Relaxed structures: P21/m Ir4Si5(001) on P-3m1 MgBr2(0001)

8 cells of Ir4Si5(001) on 13 of MgBr2(0001), with [110] along [7-5-20]; the film is strained by +1.3% and −4.6% in the plane and +1.3% along its normal. The learned potential PET-MAD placed the film on the substrate, for up to three pairs of terminations. DFT then relaxed up to 6 Å on each side of the interface, with the rest of the substrate held and the rest of the film rigid, and the same atoms of each slab alone.

The interface (78 Br, 64 Ir, 39 Mg and 80 Si atoms), relaxed in r2SCAN+rVV10:
261
Lattice="-3.8236 13.2454 0 -9.5591 -9.9341 0 0 0 43.2" pbc="T T F"
Br -9.557 -5.518 6.931
Br -5.733 -5.518 6.931
Br -11.469 -2.206 6.931
Br -7.645 -2.206 6.931
Br -3.821 -2.206 6.931
Br -9.557 1.105 6.931
Br -5.733 1.105 6.931
Br -1.91 1.105 6.931
Br -11.469 4.416 6.931
Br -7.645 4.416 6.931
Br -3.821 4.416 6.931
Br -5.733 7.728 6.931
Br -3.821 11.039 6.931
Mg -7.647 -6.62 8.434
Mg -9.559 -3.309 8.434
Mg -5.735 -3.309 8.434
Mg -11.471 0.002 8.434
Mg -7.647 0.002 8.434
Mg -3.823 0.002 8.434
Mg 0 0.002 8.434
Mg -9.559 3.314 8.434
Mg -5.735 3.314 8.434
Mg -1.912 3.314 8.434
Mg -7.647 6.625 8.434
Mg -3.823 6.625 8.434
Mg -5.735 9.937 8.434
Br -9.557 -7.725 9.928
Br -7.645 -4.414 9.928
Br -9.557 -1.103 9.928
Br -5.733 -1.103 9.928
Br -1.909 -1.103 9.928
Br -11.468 2.209 9.928
Br -7.645 2.209 9.928
Br -3.821 2.209 9.928
Br -9.557 5.52 9.928
Br -5.733 5.52 9.928
Br -1.909 5.52 9.928
Br -7.645 8.832 9.928
Br -3.821 8.832 9.928
Br -9.559 -5.519 13.188
Br -5.735 -5.519 13.188
Br -11.471 -2.208 13.188
Br -7.647 -2.208 13.188
Br -3.824 -2.208 13.188
Br -9.559 1.104 13.188
Br -5.735 1.104 13.188
Br -1.912 1.104 13.188
Br -11.471 4.415 13.188
Br -7.647 4.415 13.188
Br -3.824 4.415 13.188
Br -5.735 7.726 13.188
Br -3.824 11.038 13.188
Mg -7.647 -6.623 14.686
Mg -9.559 -3.311 14.686
Mg -5.735 -3.311 14.686
Mg -11.471 0 14.686
Mg -7.647 0 14.686
Mg -3.824 0 14.686
Mg 0 0 14.686
Mg -9.559 3.311 14.686
Mg -5.735 3.311 14.686
Mg -1.912 3.311 14.686
Mg -7.647 6.623 14.686
Mg -3.824 6.623 14.686
Mg -5.735 9.934 14.686
Br -9.559 -7.727 16.183
Br -7.647 -4.415 16.183
Br -9.559 -1.104 16.183
Br -5.735 -1.104 16.183
Br -1.912 -1.104 16.183
Br -11.471 2.208 16.183
Br -7.647 2.208 16.183
Br -3.824 2.208 16.183
Br -9.559 5.519 16.183
Br -5.735 5.519 16.183
Br -1.912 5.519 16.183
Br -7.647 8.83 16.183
Br -3.824 8.83 16.183
Br -9.547 -5.521 19.399
Br -5.717 -5.521 19.413
Br -11.465 -2.207 19.42
Br -7.657 -2.183 19.422
Br -3.842 -2.203 19.406
Br -9.554 1.098 19.404
Br -5.746 1.088 19.408
Br -1.92 1.088 19.39
Br -11.461 4.434 19.39
Br -7.631 4.439 19.402
Br -3.814 4.416 19.387
Br -5.724 7.716 19.423
Br -3.834 11.023 19.389
Mg -7.638 -6.623 20.907
Mg -9.552 -3.306 20.91
Mg -5.732 -3.308 20.902
Mg -11.479 -0.002 20.91
Mg -7.669 0.013 20.938
Mg -3.844 -0.004 20.913
Mg -0.007 0.001 20.869
Mg -9.545 3.327 20.874
Mg -5.718 3.304 20.877
Mg -1.898 3.291 20.876
Mg -7.637 6.632 20.938
Mg -3.81 6.618 20.917
Mg -5.735 9.923 20.904
Br -11.48 2.229 22.331
Br -9.549 -7.743 22.404
Br -7.64 -4.404 22.371
Br -1.941 -1.122 22.387
Br -7.639 2.245 22.385
Br -3.813 2.202 22.382
Br -9.533 5.52 22.43
Br -5.691 5.483 22.422
Br -1.891 5.478 22.385
Br -3.823 8.833 22.426
Br -7.644 8.85 22.409
Br -9.581 -1.079 22.461
Br -5.775 -1.099 22.457
Ir -7.899 -6.198 25.735
Ir -3.058 -1.244 25.72
Ir -6.11 -0.504 25.701
Ir -9.82 0.391 25.724
Ir -1.385 4.528 25.715
Ir -4.949 5.427 25.704
Ir -8.042 6.141 25.712
Ir -3.271 11.071 25.737
Si -5.715 -5.277 25.823
Si -8.964 -4.011 25.792
Si -4.152 0.916 25.793
Si -7.642 1.27 25.844
Si -10.867 2.575 25.809
Si -2.79 6.514 25.814
Si -6.075 7.562 25.78
Si -0.896 -0.3 25.858
Si -8.357 -1.638 26.444
Si -3.569 3.343 26.41
Si -10.28 5.001 26.427
Si -5.476 9.947 26.443
Si -11.743 -0.931 26.497
Si -9.82 -7.381 26.617
Si -4.983 -2.48 26.585
Si -6.873 4.214 26.625
Si -7.477 -5.123 27.67
Si -10.786 -4.31 27.669
Si -2.688 -0.173 27.674
Si -5.98 0.625 27.656
Si -9.402 1.479 27.665
Si -12.669 2.286 27.677
Si -4.582 6.462 27.665
Si -7.894 7.262 27.659
Ir -7.351 2.392 28.139
Ir -5.435 -4.225 28.19
Ir -0.654 0.749 28.185
Ir -8.798 -3.379 28.273
Ir -6.603 -1.531 28.348
Ir -4.012 1.576 28.256
Ir -10.698 3.244 28.265
Ir -5.021 4.232 28.343
Ir -2.569 7.381 28.275
Ir -5.922 8.203 28.264
Ir -7.916 -7.341 28.361
Ir -3.149 -2.378 28.359
Ir -9.867 -0.713 28.36
Ir -1.872 3.45 28.353
Ir -8.545 5.103 28.35
Ir -3.72 10.06 28.365
Si -9.356 -5.646 29.364
Si -4.563 -0.675 29.37
Si -7.906 0.194 29.382
Si -11.254 0.986 29.378
Si -3.113 5.196 29.398
Si -6.474 5.933 29.359
Si -9.806 6.843 29.387
Si -5.021 11.784 29.389
Si -5.494 2.732 30.147
Si -8.845 3.559 30.147
Si -6.935 -3.063 30.151
Si -10.268 -2.235 30.161
Si -2.157 1.905 30.153
Si -12.184 4.387 30.153
Si -4.072 8.529 30.163
Si -7.405 9.352 30.155
Ir -7.829 -6.692 31.109
Ir -5.582 -4.788 31.078
Ir -8.928 -3.96 31.078
Ir -3.05 -1.725 31.109
Ir -6.395 -0.897 31.109
Ir -9.741 -0.07 31.109
Ir -0.803 0.179 31.078
Ir -4.148 1.007 31.078
Ir -7.494 1.835 31.078
Ir -10.84 2.663 31.078
Ir -1.616 4.07 31.109
Ir -4.961 4.898 31.109
Ir -8.307 5.725 31.109
Ir -2.714 6.802 31.078
Ir -6.06 7.63 31.078
Ir -3.528 10.692 31.109
Si -9.828 -7.588 32.029
Si -5.048 -2.62 32.029
Si -8.394 -1.793 32.029
Si -11.739 -0.965 32.029
Si -3.614 3.174 32.029
Si -6.96 4.002 32.029
Si -10.306 4.83 32.029
Si -5.526 9.797 32.029
Si -7.413 -5.008 32.797
Si -10.759 -4.181 32.797
Si -2.634 -0.041 32.797
Si -5.98 0.786 32.797
Si -9.325 1.614 32.797
Si -12.671 2.442 32.797
Si -4.546 6.581 32.797
Si -7.891 7.409 32.797
Ir -7.966 -7.257 33.883
Ir -5.419 -4.114 33.859
Ir -8.764 -3.286 33.859
Ir -3.187 -2.29 33.883
Ir -6.532 -1.462 33.883
Ir -9.878 -0.634 33.883
Ir -0.639 0.853 33.859
Ir -3.985 1.681 33.859
Ir -7.33 2.509 33.859
Ir -10.676 3.337 33.859
Ir -1.753 3.505 33.883
Ir -5.098 4.333 33.883
Ir -8.444 5.161 33.883
Ir -2.551 7.476 33.859
Ir -5.897 8.304 33.859
Ir -3.664 10.128 33.883
Si -9.31 -5.514 34.501
Si -4.531 -0.547 34.501
Si -7.876 0.281 34.501
Si -11.222 1.109 34.501
Si -3.097 5.248 34.501
Si -6.442 6.076 34.501
Si -9.788 6.904 34.501
Si -5.009 11.871 34.501
Si -6.954 -3.166 35.7
Si -10.3 -2.338 35.7
Si -2.174 1.801 35.7
Si -5.52 2.629 35.7
Si -8.866 3.457 35.7
Si -12.211 4.285 35.7
Si -4.086 8.424 35.7
Si -7.432 9.252 35.7
Si -7.783 -6.487 36.362
Si -3.004 -1.52 36.362
Si -6.349 -0.692 36.362
Si -9.695 0.135 36.362
Si -1.57 4.275 36.362
Si -4.915 5.103 36.362
Si -8.261 5.93 36.362
Si -3.482 10.897 36.362
Ir -5.711 -5.293 36.463
Ir -9.057 -4.465 36.463
Ir -0.932 -0.325 36.463
Ir -4.277 0.502 36.463
Ir -7.623 1.33 36.463
Ir -10.969 2.158 36.463
Ir -2.844 6.297 36.463
Ir -6.189 7.125 36.463

The strained slab of P21/m Ir4Si5(001) alone (64 Ir and 80 Si atoms), relaxed in r2SCAN+rVV10:
144
Lattice="-3.8236 13.2454 0 -9.5591 -9.9341 0 0 0 24" pbc="T T F"
Ir -7.89 -6.211 6.62
Ir -3.111 -1.245 6.62
Ir -6.119 -0.505 6.618
Ir -9.801 0.411 6.62
Ir -1.339 4.463 6.618
Ir -5.022 5.379 6.62
Ir -8.03 6.118 6.618
Ir -3.251 11.084 6.618
Si -5.711 -5.311 6.709
Si -8.95 -4.039 6.677
Si -0.933 -0.347 6.71
Si -4.17 0.928 6.677
Si -7.624 1.311 6.709
Si -10.861 2.583 6.677
Si -2.844 6.279 6.709
Si -6.082 7.551 6.677
Si -8.353 -1.632 7.314
Si -3.574 3.335 7.314
Si -10.265 4.991 7.314
Si -5.486 9.958 7.315
Si -9.788 -7.438 7.505
Si -5.009 -2.473 7.502
Si -11.7 -0.818 7.502
Si -6.92 4.151 7.503
Si -7.474 -5.145 8.562
Si -10.769 -4.34 8.559
Si -2.694 -0.178 8.561
Si -5.989 0.627 8.559
Si -9.386 1.477 8.561
Si -12.68 2.283 8.559
Si -4.606 6.445 8.562
Si -7.901 7.25 8.559
Ir -5.439 -4.228 9.083
Ir -0.659 0.739 9.081
Ir -7.351 2.394 9.082
Ir -2.571 7.361 9.083
Ir -8.794 -3.399 9.161
Ir -4.015 1.569 9.161
Ir -10.706 3.224 9.161
Ir -5.926 8.191 9.161
Ir -7.905 -7.363 9.252
Ir -3.127 -2.396 9.252
Ir -6.641 -1.532 9.252
Ir -9.818 -0.74 9.252
Ir -1.862 3.435 9.252
Ir -5.038 4.227 9.252
Ir -8.554 5.09 9.252
Ir -3.773 10.057 9.252
Si -9.352 -5.672 10.26
Si -4.572 -0.704 10.26
Si -7.896 0.207 10.291
Si -11.264 0.951 10.26
Si -3.116 5.175 10.291
Si -6.484 5.918 10.26
Si -9.808 6.831 10.291
Si -5.028 11.797 10.29
Si -6.941 -3.076 11.048
Si -10.273 -2.251 11.047
Si -2.161 1.891 11.048
Si -5.493 2.716 11.047
Si -8.853 3.547 11.048
Si -12.185 4.372 11.047
Si -4.073 8.514 11.048
Si -7.405 9.339 11.047
Ir -7.832 -6.705 12.006
Ir -5.585 -4.801 11.975
Ir -8.93 -3.973 11.975
Ir -3.052 -1.738 12.006
Ir -6.398 -0.91 12.006
Ir -9.744 -0.082 12.006
Ir -0.805 0.166 11.975
Ir -4.151 0.994 11.975
Ir -7.497 1.822 11.975
Ir -10.842 2.65 11.975
Ir -1.618 4.057 12.006
Ir -4.964 4.885 12.006
Ir -8.31 5.713 12.006
Ir -2.717 6.789 11.975
Ir -6.063 7.617 11.975
Ir -3.53 10.68 12.006
Si -9.83 -7.6 12.925
Si -5.051 -2.633 12.925
Si -8.396 -1.805 12.925
Si -11.742 -0.978 12.925
Si -3.617 3.162 12.925
Si -6.962 3.99 12.925
Si -10.308 4.817 12.925
Si -5.529 9.784 12.925
Si -7.416 -5.021 13.694
Si -10.762 -4.193 13.694
Si -2.636 -0.054 13.694
Si -5.982 0.774 13.694
Si -9.328 1.601 13.694
Si -12.674 2.429 13.694
Si -4.548 6.569 13.694
Si -7.894 7.396 13.694
Ir -7.969 -7.27 14.779
Ir -5.421 -4.127 14.756
Ir -8.767 -3.299 14.756
Ir -3.189 -2.303 14.779
Ir -6.535 -1.475 14.779
Ir -9.88 -0.647 14.779
Ir -0.642 0.84 14.756
Ir -3.987 1.668 14.756
Ir -7.333 2.496 14.756
Ir -10.679 3.324 14.756
Ir -1.755 3.492 14.779
Ir -5.101 4.32 14.779
Ir -8.447 5.148 14.779
Ir -2.554 7.463 14.756
Ir -5.899 8.291 14.756
Ir -3.667 10.115 14.779
Si -9.313 -5.527 15.398
Si -4.533 -0.56 15.398
Si -7.879 0.268 15.398
Si -11.225 1.096 15.398
Si -3.099 5.235 15.398
Si -6.445 6.063 15.398
Si -9.791 6.891 15.398
Si -5.011 11.858 15.398
Si -6.956 -3.178 16.596
Si -10.302 -2.351 16.596
Si -2.177 1.788 16.596
Si -5.522 2.616 16.596
Si -8.868 3.444 16.596
Si -12.214 4.272 16.596
Si -4.089 8.411 16.596
Si -7.434 9.239 16.596
Si -7.786 -6.5 17.258
Si -3.006 -1.533 17.258
Si -6.352 -0.705 17.258
Si -9.698 0.123 17.258
Si -1.573 4.262 17.258
Si -4.918 5.09 17.258
Si -8.264 5.918 17.258
Si -3.484 10.885 17.258
Ir -5.714 -5.305 17.359
Ir -9.06 -4.477 17.359
Ir -0.934 -0.338 17.359
Ir -4.28 0.49 17.359
Ir -7.626 1.317 17.359
Ir -10.972 2.145 17.359
Ir -2.846 6.284 17.359
Ir -6.192 7.112 17.359
